Relaxed point defects in BaTiO3 (Amm2)

Each is one defect in a periodic cell, named by the atoms that it adds and removes. Nearby atoms may have rearranged, and its site needn't be the most stable one. Unless it was free, the lattice is the bulk crystal's, which may come from another functional.

One interstitial Cl atom (Ba12ClO36Ti12, charge +3), loosely relaxed in r2SCAN:
61
Lattice="-7.9264 0 -5.7488 -3.9632 -8.5744 -2.8744 -3.9632 -2.8581 8.6232" pbc="T T T"
O -10.008 -7.14 -7.079
Ti -9.804 -8.707 -5.733
O -7.958 -8.545 -5.694
O -11.913 -8.409 -5.734
Ba -7.986 -5.719 -5.74
O -7.911 -2.91 -5.699
O -13.824 -9.977 -4.281
O -9.898 -7.065 -4.15
O -5.957 -7.122 -4.237
O -5.924 -4.329 -4.234
O -5.96 -1.377 -4.195
O -9.855 -4.274 -4.126
Ti -6.028 -5.735 -3.021
Ba -7.907 -8.583 -2.857
Ba -11.9 -8.519 -2.865
Ti -9.904 -5.735 -2.876
Ba -7.911 -2.876 -2.896
Ba -3.97 -2.899 -2.816
O -3.992 -5.8 -2.703
O -11.884 -5.686 -2.699
O -7.877 -5.732 -2.747
O -2.037 -1.495 -1.378
O -6.002 -1.361 -1.38
O -13.888 -9.964 -1.348
O -9.94 -9.92 -1.338
O -9.902 -7.152 -1.298
Cl -4.013 -7.158 -1.322
O -5.833 -7.124 -1.336
O -2.031 -4.25 -1.288
O -9.849 -4.238 -1.334
O -5.949 -4.167 -1.283
Ti -13.819 -8.598 -0.104
Ti -9.938 -8.577 -0.081
Ti -9.839 -2.938 -0.07
Ti -1.988 -2.863 -0.088
Ba -11.903 -5.751 -0.019
Ba -7.88 -5.721 0.028
Ti -5.983 -2.824 -0.043
Ti -6.056 -8.742 0.051
O -11.929 -8.569 0.092
O -7.916 -8.561 0.068
O -7.94 -2.783 0.062
O -3.998 -2.739 0.115
Ba -3.987 -5.282 0.486
O -9.831 -4.36 1.444
O -9.935 -10.029 1.506
O -9.893 -7.151 1.543
O -1.962 -1.363 1.547
O -5.967 -7.063 1.597
O -6.044 -4.245 1.606
Ba -11.865 -3.227 2.465
Ti -9.884 -5.817 2.786
Ba -7.929 -8.617 2.895
Ti -6.033 -5.72 2.873
Ba -7.966 -2.868 2.878
Ba -3.991 -2.858 2.922
O -7.957 -5.732 2.995
O -6.012 -7.179 4.445
O -6 -4.26 4.42
Ti -5.946 -2.851 5.61
O -3.96 -2.855 5.693

One interstitial Cl atom (Ba12ClO36Ti12, charge +5), loosely relaxed in r2SCAN:
61
Lattice="-7.9264 0 -5.7488 -3.9632 -8.5744 -2.8744 -3.9632 -2.8581 8.6232" pbc="T T T"
O -9.923 -7.086 -7.129
Ti -9.94 -8.541 -5.802
O -7.96 -8.579 -5.717
O -11.917 -8.535 -5.694
O -7.965 -2.853 -5.73
O -5.96 -7.207 -4.262
O -9.918 -7.099 -4.281
O -9.908 -4.301 -4.311
O -13.853 -10 -4.218
O -6.032 -4.404 -4.223
O -6.038 -1.322 -4.232
Ti -9.849 -5.822 -2.977
Ba -7.931 -8.619 -2.887
Ti -5.967 -5.76 -2.934
Ba -4.538 -2.859 -2.867
Ba -11.88 -8.554 -2.846
O -7.946 -5.757 -2.843
O -11.863 -5.717 -2.805
O -4 -5.718 -2.823
Ba -7.964 -2.856 -2.832
O -13.874 -9.953 -1.359
O -9.818 -7.239 -1.445
O -5.964 -7.201 -1.355
O -9.804 -4.175 -1.384
O -9.88 -10.013 -1.337
O -6.02 -4.27 -1.309
O -6.014 -1.42 -1.311
Ti -9.824 -8.66 -0.091
Ba -11.305 -5.718 -0.054
Ti -9.853 -2.782 -0.096
Ti -13.836 -8.738 -0.006
Ti -5.922 -8.495 -0.021
Ba -7.861 -5.716 -0.005
Ba -3.993 -5.679 -0.023
O -3.965 -2.861 0.05
Ti -5.991 -2.841 -0.009
O -11.889 -8.564 0.063
O -7.918 -8.608 0.074
O -7.919 -2.827 0.119
Ti -1.982 -2.859 0.255
O -9.906 -10.053 1.5
O -5.943 -7.117 1.521
O -1.987 -1.443 1.473
O -9.834 -7.122 1.558
O -9.849 -4.315 1.574
O -5.941 -4.307 1.581
Ba -11.864 -8.536 2.849
Ti -9.884 -5.713 2.787
Ti -5.915 -5.708 2.777
Ba -7.908 -8.537 2.908
Ba -11.881 -2.896 2.863
Ba -7.921 -2.901 2.915
Ba -3.951 -2.891 2.947
O -7.912 -5.728 3.013
O -5.929 -7.055 4.529
O -5.929 -4.397 4.52
Ti -5.923 -2.703 5.739
O -3.976 -2.867 5.805
Cl -5.947 -5.723 5.899
O -5.976 -6.978 7.124
O -5.972 -4.448 7.112

One interstitial Cl atom (Ba12ClO36Ti12, atomic moments summing to 0.9 μB), loosely relaxed in r2SCAN:
61
Lattice="-7.9264 0 -5.7488 -3.9632 -8.5744 -2.8744 -3.9632 -2.8581 8.6232" pbc="T T T"
O -9.946 -4.439 -7.193
O -9.986 -7.266 -7.092
Ti -10 -8.653 -5.825
O -7.977 -2.972 -5.775
O -11.761 -8.861 -5.343
O -5.971 -7.214 -4.328
O -9.994 -4.361 -4.307
O -5.986 -4.306 -4.318
O -9.93 -7.162 -4.231
O -6 -1.475 -4.246
Ba -8.035 -8.621 -2.978
Ti -9.894 -5.724 -3.015
O -8.042 -5.611 -3.023
Ti -5.959 -5.76 -2.925
Ba -4.014 -2.912 -2.905
O -11.936 -5.766 -2.774
O -4.029 -5.795 -2.845
Ba -7.876 -2.959 -2.805
O -3.976 -0.086 -2.834
Ba -11.834 -8.633 -2.742
O -6.637 -6.907 -1.725
O -9.915 -4.297 -1.363
O -5.968 -4.314 -1.383
O -2.011 -1.595 -1.429
O -13.892 -10.058 -1.35
O -9.87 -7.246 -1.321
O -5.893 -1.569 -1.322
O -9.92 -1.494 -1.268
O -5.069 -7.657 -0.901
Ti -2.004 -3.074 -0.256
Ti -13.879 -8.667 -0.09
Ti -9.865 -8.623 -0.06
Ti -5.933 -2.927 -0.083
Ba -11.868 -5.791 -0.022
Ti -9.918 -2.981 -0.014
O -3.974 -2.979 -0.001
O -11.902 -8.663 0.071
Ba -7.979 -5.715 0.076
Ba -3.969 -5.714 0.094
O -7.93 -2.912 0.087
O -7.911 -8.602 0.194
Ti -5.973 -8.521 0.426
O -9.928 -10.123 1.519
O -9.925 -7.185 1.517
O -9.93 -4.355 1.487
Cl -2.066 -1.493 1.489
O -5.964 -7.18 1.649
O -5.967 -4.378 1.556
O -5.892 -1.463 1.552
Ba -11.908 -8.671 2.846
Ti -9.955 -5.839 2.846
Ba -11.849 -2.934 2.779
O -7.959 -5.776 2.933
Ti -5.968 -5.65 2.941
Ba -7.964 -2.913 2.897
Ba -7.99 -8.64 2.963
Ba -4.055 -2.968 2.977
O -5.976 -7.259 4.431
O -5.984 -4.37 4.369
Ti -6.011 -2.856 5.749
O -3.987 -2.941 5.79

One interstitial Cl atom (Ba12ClO36Ti12, charge +2, atomic moments summing to 0.9 μB), loosely relaxed in r2SCAN:
61
Lattice="-7.9264 0 -5.7488 -3.9632 -8.5744 -2.8744 -3.9632 -2.8581 8.6232" pbc="T T T"
O -9.904 -7.124 -7.075
Ti -9.731 -8.524 -5.86
O -7.871 -8.545 -5.651
O -7.909 -2.776 -5.664
O -11.668 -8.685 -5.52
O -5.943 -4.207 -4.277
O -9.86 -7.076 -4.215
O -5.931 -7.03 -4.25
O -9.876 -4.263 -4.158
O -5.88 -1.335 -4.247
Ti -5.925 -5.628 -3.013
Ba -7.912 -8.563 -2.855
Ti -9.838 -5.715 -2.94
Ba -7.891 -2.845 -2.887
Ba -11.874 -8.561 -2.837
O -11.914 -5.745 -2.814
O -3.978 -5.68 -2.786
O -7.925 -5.642 -2.841
O -6.131 -6.944 -1.555
O -5.922 -4.186 -1.366
O -9.944 -9.966 -1.344
O -13.863 -9.942 -1.327
O -9.899 -7.172 -1.335
O -9.89 -4.285 -1.348
O -1.955 -4.157 -1.309
O -9.952 -1.51 -1.283
O -5.893 -1.42 -1.339
O -1.969 -1.387 -1.324
Cl -4.79 -7.688 -0.777
Ti -13.91 -8.583 -0.072
Ti -10.017 -8.586 -0.09
Ti -5.925 -2.789 -0.119
Ti -1.923 -2.757 -0.067
Ba -11.905 -5.741 -0.017
Ba -7.9 -5.726 0.026
Ti -9.846 -3.025 -0.021
O -7.931 -2.842 0.034
O -11.907 -8.556 0.086
O -8.043 -8.623 0.149
O -3.957 -2.763 0.097
Ba -3.8 -5.337 0.154
Ti -6.277 -8.903 0.275
O -9.858 -4.296 1.449
O -9.935 -10.029 1.519
O -9.925 -7.088 1.538
O -5.964 -4.37 1.538
O -6.028 -7.224 1.559
O -2.064 -1.417 1.64
Ba -11.76 -2.951 2.602
Ti -9.858 -5.771 2.826
Ti -5.928 -5.764 2.791
Ba -7.899 -2.874 2.841
Ba -11.893 -8.526 2.866
O -7.938 -5.714 2.941
Ba -4.046 -2.97 2.881
Ba -7.98 -8.578 2.964
O -5.959 -7.175 4.419
O -5.961 -4.261 4.403
Ti -5.91 -2.85 5.628
Ba -7.886 -5.685 5.756
O -3.956 -2.875 5.76

One interstitial Cl atom (Ba12ClO36Ti12, charge +4, atomic moments summing to 0.9 μB), loosely relaxed in r2SCAN:
61
Lattice="-7.9264 0 -5.7488 -3.9632 -8.5744 -2.8744 -3.9632 -2.8581 8.6232" pbc="T T T"
O -10.037 -7.138 -7.079
O -11.909 -8.385 -5.751
Ti -9.794 -8.717 -5.702
O -7.951 -8.548 -5.689
Ba -7.986 -5.721 -5.738
O -7.913 -2.916 -5.701
O -13.826 -9.975 -4.281
O -9.91 -7.073 -4.172
O -5.94 -7.118 -4.223
O -5.919 -4.328 -4.229
O -5.969 -1.363 -4.187
O -9.862 -4.281 -4.127
Ti -6.037 -5.721 -3.012
Ba -7.899 -8.584 -2.857
Ba -11.906 -8.521 -2.862
Ti -9.919 -5.726 -2.877
Ba -7.921 -2.87 -2.898
O -7.881 -5.74 -2.753
Ba -3.974 -2.891 -2.821
O -3.982 -5.82 -2.665
O -11.877 -5.684 -2.708
O -2.031 -1.51 -1.378
O -5.998 -1.37 -1.373
O -13.898 -9.959 -1.335
O -9.935 -9.925 -1.34
O -9.902 -7.16 -1.309
Cl -3.991 -7.155 -1.332
O -5.791 -7.11 -1.328
O -2.037 -4.268 -1.295
O -9.852 -4.242 -1.338
O -5.943 -4.176 -1.291
Ti -13.802 -8.571 -0.11
Ti -9.941 -8.577 -0.084
Ti -9.847 -2.942 -0.071
Ti -1.995 -2.864 -0.085
Ba -11.897 -5.753 -0.024
Ba -7.889 -5.719 0.03
Ti -5.995 -2.83 -0.034
Ti -6.061 -8.73 0.071
O -11.922 -8.569 0.088
O -7.911 -8.556 0.064
O -7.937 -2.786 0.064
O -3.992 -2.75 0.113
Ba -4.001 -5.298 0.472
O -9.838 -4.361 1.444
O -9.93 -10.034 1.512
O -9.894 -7.152 1.542
O -1.955 -1.342 1.543
O -5.959 -7.067 1.58
O -6.04 -4.246 1.599
Ba -11.874 -3.223 2.483
Ti -9.893 -5.822 2.783
Ba -7.93 -8.613 2.902
Ti -6.049 -5.715 2.875
Ba -7.978 -2.864 2.879
Ba -3.987 -2.858 2.914
O -7.951 -5.73 2.984
O -6.013 -7.17 4.438
O -5.992 -4.261 4.41
Ti -5.949 -2.851 5.607
O -3.952 -2.861 5.697

One interstitial Ni atom (Ba12NiO36Ti12, charge +2), loosely relaxed in r2SCAN:
61
Lattice="-7.9264 0 -5.7488 -3.9632 -8.5744 -2.8744 -3.9632 -2.8581 8.6232" pbc="T T T"
O -9.93 -7.163 -7.037
Ti -9.91 -8.561 -5.826
O -7.909 -8.514 -5.683
Ba -7.957 -5.703 -5.722
O -7.939 -2.861 -5.702
O -11.896 -8.651 -5.636
O -5.985 -1.342 -4.259
O -5.9 -7.074 -4.202
O -9.896 -4.355 -4.158
O -5.939 -4.287 -4.221
O -9.872 -7.141 -4.138
Ti -5.978 -5.666 -2.971
Ba -7.914 -8.543 -2.879
Ti -9.9 -5.699 -2.892
Ba -7.911 -2.856 -2.854
Ba -11.902 -8.591 -2.829
Ba -3.953 -8.517 -2.847
O -11.878 -5.744 -2.738
O -7.874 -5.694 -2.747
O -3.952 -5.594 -2.651
O -9.885 -9.998 -1.372
O -13.904 -9.927 -1.309
O -9.885 -7.185 -1.301
O -5.931 -7.235 -1.277
O -9.905 -4.273 -1.319
O -5.802 -4.269 -1.331
O -2.064 -4.257 -1.325
Ni -3.93 -4.244 -1.343
O -9.911 -1.486 -1.331
O -5.913 -1.469 -1.336
O -1.977 -1.44 -1.326
Ti -5.974 -8.613 -0.055
Ti -13.829 -8.539 -0.081
Ti -9.883 -8.539 -0.05
Ti -9.962 -2.875 -0.088
Ba -11.914 -5.695 -0.006
Ba -7.888 -5.706 0.012
O -3.935 -2.948 0.013
Ti -5.994 -2.762 -0.016
Ti -1.927 -2.747 -0.03
O -11.9 -8.553 0.09
O -7.933 -8.609 0.086
O -7.881 -2.869 0.064
Ba -3.961 -6.065 0.361
O -9.903 -9.989 1.537
O -9.915 -7.105 1.505
O -9.925 -4.298 1.519
O -5.918 -4.349 1.549
O -2.006 -1.454 1.501
O -5.981 -7.157 1.588
Ti -9.922 -5.7 2.742
Ti -5.958 -5.707 2.809
Ba -7.938 -2.808 2.846
Ba -7.921 -8.547 2.893
O -7.939 -5.682 2.882
Ba -3.967 -2.889 2.872
O -5.971 -7.135 4.436
O -5.919 -4.179 4.386
Ba -7.928 -5.407 5.448
Ti -5.929 -2.777 5.661
O -3.955 -2.837 5.829

One interstitial Ni atom (Ba12NiO36Ti12, charge +4, atomic moments summing to 1.8 μB), loosely relaxed in r2SCAN:
61
Lattice="-7.9264 0 -5.7488 -3.9632 -8.5744 -2.8744 -3.9632 -2.8581 8.6232" pbc="T T T"
O -9.945 -7.153 -7.066
Ti -9.91 -8.571 -5.85
O -7.918 -8.519 -5.706
Ba -7.958 -5.713 -5.747
O -7.944 -2.888 -5.711
O -11.898 -8.67 -5.649
O -5.977 -1.352 -4.281
O -5.906 -7.094 -4.22
O -9.909 -4.355 -4.196
O -5.924 -4.316 -4.208
O -9.862 -7.148 -4.142
Ti -6.033 -5.713 -2.995
Ba -7.923 -8.553 -2.884
Ba -3.948 -8.535 -2.862
Ti -9.909 -5.706 -2.9
Ba -11.888 -8.597 -2.846
O -11.884 -5.752 -2.755
O -7.886 -5.697 -2.759
Ba -7.905 -2.852 -2.85
O -3.965 -5.569 -2.623
Ni -3.959 -4.274 -1.356
O -9.917 -1.49 -1.353
O -5.898 -1.507 -1.354
O -13.897 -9.947 -1.337
O -9.89 -7.193 -1.313
O -5.92 -7.227 -1.306
O -9.914 -4.278 -1.345
O -5.749 -4.297 -1.345
O -2.164 -4.284 -1.341
O -1.998 -1.497 -1.319
Ti -13.791 -8.584 -0.111
Ti -9.979 -2.879 -0.116
Ti -5.974 -8.599 -0.049
Ti -9.864 -8.497 -0.028
Ba -11.925 -5.697 -0.015
Ba -7.897 -5.706 0.003
O -3.956 -3.031 -0.048
O -7.892 -2.89 0.04
Ti -1.891 -2.721 0.047
O -11.907 -8.565 0.065
O -7.925 -8.606 0.064
Ti -6.05 -2.72 0.053
Ba -3.963 -6.1 0.388
O -9.904 -9.995 1.516
O -9.909 -7.126 1.48
O -5.912 -4.355 1.512
O -9.929 -4.314 1.503
O -2.009 -1.469 1.49
O -5.906 -1.449 1.466
O -5.977 -7.172 1.565
Ti -9.909 -5.693 2.713
Ti -5.96 -5.71 2.799
Ba -7.927 -2.811 2.832
Ba -7.92 -8.554 2.877
O -7.939 -5.686 2.859
Ba -3.974 -2.883 2.876
O -5.99 -7.152 4.434
O -5.921 -4.188 4.355
Ba -7.935 -5.388 5.425
Ti -5.929 -2.771 5.626
O -3.957 -2.849 5.812

One interstitial Ni atom (Ba12NiO36Ti12), loosely relaxed in r2SCAN:
61
Lattice="-7.9264 0 -5.7488 -3.9632 -8.5744 -2.8744 -3.9632 -2.8581 8.6232" pbc="T T T"
O -9.955 -7.136 -7.097
Ti -9.934 -8.503 -5.832
O -7.962 -8.504 -5.726
Ba -7.969 -5.688 -5.731
O -7.95 -2.891 -5.704
Ba -7.93 -0.051 -5.749
O -11.879 -8.568 -5.624
O -6.048 -7.166 -4.303
O -9.886 -7.105 -4.171
O -5.95 -4.309 -4.22
O -6.005 -1.346 -4.229
O -9.902 -4.32 -4.144
Ti -5.932 -5.703 -2.966
Ba -11.884 -8.568 -2.853
Ba -7.942 -8.541 -2.865
Ba -7.912 -2.847 -2.853
Ti -9.867 -5.672 -2.849
O -7.908 -5.697 -2.752
O -11.886 -5.722 -2.716
Ni -3.944 -4.803 -1.906
O -13.758 -10.045 -1.421
O -9.926 -9.964 -1.342
O -9.89 -7.164 -1.31
O -5.906 -7.182 -1.337
O -9.901 -4.277 -1.318
O -5.781 -4.261 -1.32
O -2.133 -4.258 -1.311
O -9.892 -1.478 -1.342
O -5.919 -1.458 -1.32
O -2.013 -1.453 -1.326
Ti -13.883 -8.592 -0.099
Ti -9.936 -8.559 -0.068
Ti -5.96 -8.568 -0.084
Ba -11.916 -5.691 0.015
Ba -7.891 -5.701 0.026
O -7.869 -2.91 0.031
Ti -9.897 -2.815 -0.038
Ti -5.924 -2.811 -0.042
Ti -2.035 -2.809 -0.043
O -11.863 -8.557 0.088
O -7.894 -8.577 0.053
O -3.949 -2.8 0.186
Ba -3.971 -5.852 0.387
O -9.897 -9.995 1.517
O -9.9 -7.105 1.529
O -9.916 -4.327 1.535
O -1.946 -1.4 1.535
O -5.97 -7.114 1.582
O -5.937 -4.32 1.584
Ba -7.914 -8.54 2.828
Ti -9.932 -5.721 2.779
Ti -5.962 -5.682 2.883
Ba -3.958 -2.853 2.921
Ba -7.919 -2.844 2.87
O -7.944 -5.687 2.952
O -5.957 -7.166 4.42
O -5.936 -4.229 4.397
O -7.922 -8.9 5.438
Ba -7.944 -5.39 5.601
Ti -5.93 -2.733 5.714
O -3.971 -2.831 5.83

One interstitial Ni atom (Ba12NiO36Ti12, charge +1, atomic moments summing to 1 μB), loosely relaxed in r2SCAN:
61
Lattice="-7.9264 0 -5.7488 -3.9632 -8.5744 -2.8744 -3.9632 -2.8581 8.6232" pbc="T T T"
O -9.925 -7.181 -7.053
O -9.912 -4.262 -7.082
Ti -9.908 -8.584 -5.837
O -7.905 -8.536 -5.692
Ba -7.948 -5.713 -5.745
O -7.925 -2.858 -5.692
O -11.874 -8.658 -5.646
O -5.975 -1.362 -4.269
O -9.876 -7.153 -4.164
O -5.921 -7.097 -4.217
O -9.907 -4.363 -4.184
O -5.937 -4.311 -4.223
Ti -5.957 -5.69 -2.971
Ba -7.922 -8.571 -2.887
Ba -3.963 -8.551 -2.867
Ti -9.882 -5.719 -2.912
Ba -7.915 -2.867 -2.88
Ba -11.898 -8.606 -2.848
O -11.887 -5.749 -2.768
O -7.9 -5.721 -2.783
O -3.963 -5.66 -2.722
O -5.913 -1.492 -1.351
O -9.926 -9.975 -1.349
O -13.898 -9.939 -1.322
O -9.895 -7.181 -1.32
O -5.933 -7.23 -1.301
O -9.904 -4.271 -1.34
O -5.951 -4.276 -1.346
Ni -3.982 -4.17 -1.299
O -9.913 -1.485 -1.342
O -1.985 -1.464 -1.344
Ti -9.911 -8.571 -0.08
Ti -5.982 -8.635 -0.083
Ti -13.866 -8.548 -0.083
Ti -9.929 -2.878 -0.093
Ti -5.968 -2.833 -0.066
Ti -1.969 -2.808 -0.073
Ba -11.909 -5.71 -0.015
Ba -7.903 -5.731 0.002
O -11.903 -8.562 0.076
O -7.928 -8.607 0.072
O -7.914 -2.857 0.076
O -3.95 -2.819 0.129
Ba -3.948 -6.065 0.297
O -9.903 -9.997 1.53
O -9.919 -7.107 1.51
O -9.926 -4.304 1.503
O -5.914 -4.346 1.514
O -1.976 -1.438 1.515
O -5.97 -7.157 1.573
Ti -9.941 -5.707 2.735
Ti -5.943 -5.718 2.78
Ba -7.939 -2.827 2.844
Ba -7.922 -8.561 2.872
O -7.928 -5.692 2.865
Ba -3.967 -2.886 2.868
O -5.972 -7.149 4.418
O -5.912 -4.193 4.369
Ba -7.913 -5.439 5.421
Ti -5.922 -2.796 5.652
O -3.959 -2.843 5.82

One interstitial Ni atom (Ba12NiO36Ti12, charge +3, atomic moments summing to 0.9 μB), loosely relaxed in r2SCAN:
61
Lattice="-7.9264 0 -5.7488 -3.9632 -8.5744 -2.8744 -3.9632 -2.8581 8.6232" pbc="T T T"
O -9.94 -7.155 -7.046
Ti -9.909 -8.56 -5.836
O -7.909 -8.505 -5.684
Ba -7.959 -5.698 -5.734
O -7.938 -2.868 -5.701
O -11.894 -8.664 -5.632
O -5.973 -1.344 -4.261
O -5.891 -7.064 -4.194
O -9.904 -4.351 -4.159
O -5.926 -4.296 -4.215
O -9.864 -7.141 -4.133
Ti -6.029 -5.665 -2.973
Ba -7.911 -8.537 -2.879
Ti -9.908 -5.699 -2.891
Ba -7.905 -2.84 -2.857
Ba -11.893 -8.59 -2.828
Ba -3.944 -8.522 -2.848
O -11.879 -5.746 -2.738
O -7.884 -5.688 -2.744
O -3.966 -5.538 -2.589
O -13.899 -9.925 -1.304
O -9.883 -7.191 -1.299
O -5.918 -7.236 -1.289
O -9.908 -4.27 -1.325
O -5.815 -4.278 -1.33
Ni -3.955 -4.251 -1.338
O -2.093 -4.263 -1.316
O -9.912 -1.488 -1.334
O -5.904 -1.474 -1.331
O -1.987 -1.449 -1.309
Ti -5.969 -8.615 -0.061
Ti -13.791 -8.542 -0.077
Ti -9.975 -2.877 -0.096
Ti -9.858 -8.528 -0.046
Ba -11.919 -5.692 0
Ba -7.886 -5.71 0.015
O -3.954 -3.018 -0.039
Ti -6.047 -2.746 0.004
Ti -1.887 -2.734 -0.004
O -11.899 -8.559 0.08
O -7.921 -8.607 0.079
O -7.894 -2.877 0.056
Ba -3.973 -6.086 0.391
O -9.9 -9.984 1.535
O -9.907 -7.111 1.497
O -9.922 -4.3 1.518
O -5.912 -4.346 1.548
O -2.011 -1.467 1.498
O -5.903 -1.438 1.485
O -5.975 -7.16 1.584
Ti -9.901 -5.7 2.723
Ti -5.956 -5.707 2.808
Ba -7.924 -2.808 2.847
Ba -7.917 -8.546 2.888
O -7.936 -5.679 2.877
Ba -3.97 -2.881 2.876
O -5.986 -7.141 4.444
O -5.911 -4.175 4.38
Ba -7.932 -5.374 5.44
Ti -5.926 -2.766 5.651
O -3.951 -2.836 5.83

One interstitial P atom (Ba12O36PTi12, charge -1), loosely relaxed in r2SCAN:
61
Lattice="-7.9264 0 -5.7488 -3.9632 -8.5744 -2.8744 -3.9632 -2.8581 8.6232" pbc="T T T"
O -9.9 -7.149 -7.09
O -9.845 -4.249 -7.082
Ti -9.957 -8.551 -5.801
O -7.877 -8.565 -5.682
O -7.878 -2.855 -5.659
O -11.839 -8.597 -5.635
O -5.903 -7.064 -4.276
O -9.874 -7.113 -4.227
O -10.019 -4.259 -4.236
O -5.915 -1.365 -4.216
O -8.005 -5.348 -3.256
Ba -7.96 -8.735 -2.954
Ti -9.798 -5.674 -2.955
Ti -5.985 -5.666 -3.012
Ba -11.834 -8.578 -2.805
O -11.849 -5.705 -2.76
Ba -7.87 -2.828 -2.836
O -7.08 -6.735 -1.828
O -5.944 -4.232 -1.386
O -13.813 -9.961 -1.31
O -9.846 -9.972 -1.323
O -9.812 -7.169 -1.342
O -9.821 -4.286 -1.325
O -5.947 -1.464 -1.342
O -1.935 -1.434 -1.3
P -5.659 -7.192 -1.248
O -9.798 -1.519 -1.247
Ti -9.892 -8.561 -0.089
Ti -5.934 -2.914 -0.068
Ti -13.911 -8.556 -0.038
Ba -11.852 -5.738 0.036
Ti -9.876 -2.976 0.027
O -3.95 -2.863 0.034
Ti -1.943 -2.851 0.019
O -11.781 -8.566 0.069
O -7.841 -8.643 0.146
Ba -3.811 -5.586 0.131
O -7.858 -2.876 0.132
Ti -5.996 -8.886 0.172
Ba -7.914 -5.672 0.246
O -9.856 -10.038 1.549
O -9.847 -4.286 1.518
O -5.89 -4.33 1.536
O -9.844 -7.098 1.554
O -1.988 -1.593 1.604
O -5.919 -7.188 1.73
Ba -11.87 -8.583 2.803
Ba -11.785 -2.95 2.81
Ba -7.894 -8.606 2.931
Ti -9.856 -5.782 2.91
Ti -5.867 -5.779 2.884
Ba -7.881 -2.854 2.914
Ba -4.001 -2.93 2.919
O -7.881 -5.678 2.996
O -9.808 -7.054 4.333
O -5.845 -7.119 4.45
O -5.899 -4.246 4.46
O -7.818 -8.453 5.703
Ti -5.96 -2.846 5.706
Ba -7.873 -5.69 5.781
O -3.877 -2.872 5.832

One interstitial P atom (Ba12O36PTi12, charge +1), loosely relaxed in r2SCAN:
61
Lattice="-7.9264 0 -5.7488 -3.9632 -8.5744 -2.8744 -3.9632 -2.8581 8.6232" pbc="T T T"
O -9.899 -7.108 -7.058
O -9.834 -4.141 -7.099
O -12.219 -8.303 -5.872
Ti -9.775 -8.508 -5.811
O -7.946 -8.548 -5.674
O -7.9 -2.783 -5.68
O -5.922 -4.224 -4.28
O -9.897 -7.115 -4.206
O -5.983 -1.315 -4.183
O -9.785 -4.32 -4.075
Ti -5.923 -5.668 -3.033
Ba -11.89 -8.556 -2.866
Ba -7.984 -8.595 -2.901
Ti -9.843 -5.735 -2.874
Ba -7.855 -2.896 -2.867
O -11.843 -5.711 -2.76
O -7.851 -5.713 -2.774
O -3.943 -5.658 -2.81
O -5.858 -7.409 -2.055
O -9.941 -9.98 -1.369
O -5.926 -4.23 -1.391
O -6.036 -1.412 -1.377
O -13.835 -9.947 -1.314
O -9.866 -7.189 -1.325
O -9.86 -4.307 -1.295
O -1.945 -1.34 -1.328
O -9.84 -1.54 -1.223
P -5.469 -7.19 -0.539
Ti -13.884 -8.551 -0.07
Ti -9.98 -8.633 -0.096
Ti -5.922 -2.872 -0.111
Ti -1.876 -2.707 -0.114
Ba -11.87 -5.728 0.003
Ti -9.827 -2.997 0.023
O -3.976 -2.768 0.025
Ti -6.237 -9.133 0.131
O -8.014 -8.697 0.118
O -11.879 -8.556 0.083
Ba -7.94 -5.731 0.076
Ba -3.604 -5.356 0.141
O -7.906 -2.902 0.091
O -9.922 -10.04 1.465
O -9.863 -4.298 1.503
O -5.915 -4.342 1.51
O -2.046 -1.596 1.525
O -9.888 -7.082 1.554
O -5.977 -7.168 1.798
Ti -9.846 -5.761 2.838
Ti -5.91 -5.72 2.849
Ba -11.727 -2.874 2.806
Ba -7.913 -8.562 2.93
Ba -11.865 -8.526 2.858
Ba -4.051 -3.018 2.893
Ba -7.892 -2.864 2.888
O -7.938 -5.652 2.98
O -9.915 -9.839 4.176
O -5.941 -4.231 4.446
O -5.931 -7.132 4.475
Ti -5.857 -2.779 5.678
Ba -7.895 -5.672 5.757
O -3.942 -2.846 5.801

One interstitial P atom (Ba12O36PTi12, charge +3), loosely relaxed in r2SCAN:
61
Lattice="-7.9264 0 -5.7488 -3.9632 -8.5744 -2.8744 -3.9632 -2.8581 8.6232" pbc="T T T"
O -9.93 -7.07 -7.079
Ti -9.955 -8.492 -5.849
O -11.888 -8.525 -5.602
O -7.78 -2.862 -5.537
Ti -9.516 -2.855 -5.116
O -6.067 -4.543 -4.306
O -6.064 -1.185 -4.301
O -13.884 -10.031 -4.193
O -5.964 -7.239 -4.231
O -9.895 -7.082 -4.199
O -9.802 -4.294 -4.08
Ti -5.939 -5.81 -2.988
Ba -11.898 -8.577 -2.858
Ba -3.964 -8.536 -2.866
Ba -7.933 -8.575 -2.834
Ti -9.845 -5.843 -2.832
O -7.928 -5.78 -2.752
O -3.98 -5.716 -2.815
O -3.962 -0.022 -2.808
Ba -7.833 -2.855 -2.656
O -13.907 -9.984 -1.369
O -9.879 -9.983 -1.353
O -9.928 -7.167 -1.384
O -5.932 -7.219 -1.323
O -9.914 -4.267 -1.339
O -5.885 -4.234 -1.329
P -2.956 -2.854 -1.315
O -5.892 -1.477 -1.318
O -1.96 -4.092 -1.143
O -1.955 -1.618 -1.15
Ti -13.909 -8.612 -0.164
Ti -9.914 -8.599 -0.102
Ba -11.935 -5.738 -0.066
Ti -10.021 -2.876 -0.11
Ti -6.029 -2.858 -0.06
O -11.924 -8.561 0.036
Ba -7.874 -5.713 -0.041
Ba -3.964 -5.725 0.028
O -7.953 -8.574 0.07
Ti -5.926 -8.445 0.071
O -7.888 -2.864 0.077
O -3.693 -2.85 0.12
O -9.973 -7.123 1.409
O -9.975 -4.297 1.423
O -9.95 -10.038 1.496
O -5.936 -7.137 1.505
O -5.872 -4.288 1.522
O -1.863 -1.424 1.681
Ti -9.878 -5.714 2.542
O -7.958 -5.706 2.665
Ba -7.948 -8.601 2.837
Ti -5.883 -5.655 2.799
Ba -7.956 -2.822 2.831
Ba -11.898 -8.617 2.859
O -3.986 -5.718 2.939
Ba -3.986 -2.848 2.936
O -6.019 -7.156 4.395
O -6.01 -4.295 4.373
Ba -8.408 -5.719 5.107
Ti -6.043 -2.819 5.609
O -4.007 -2.891 5.783
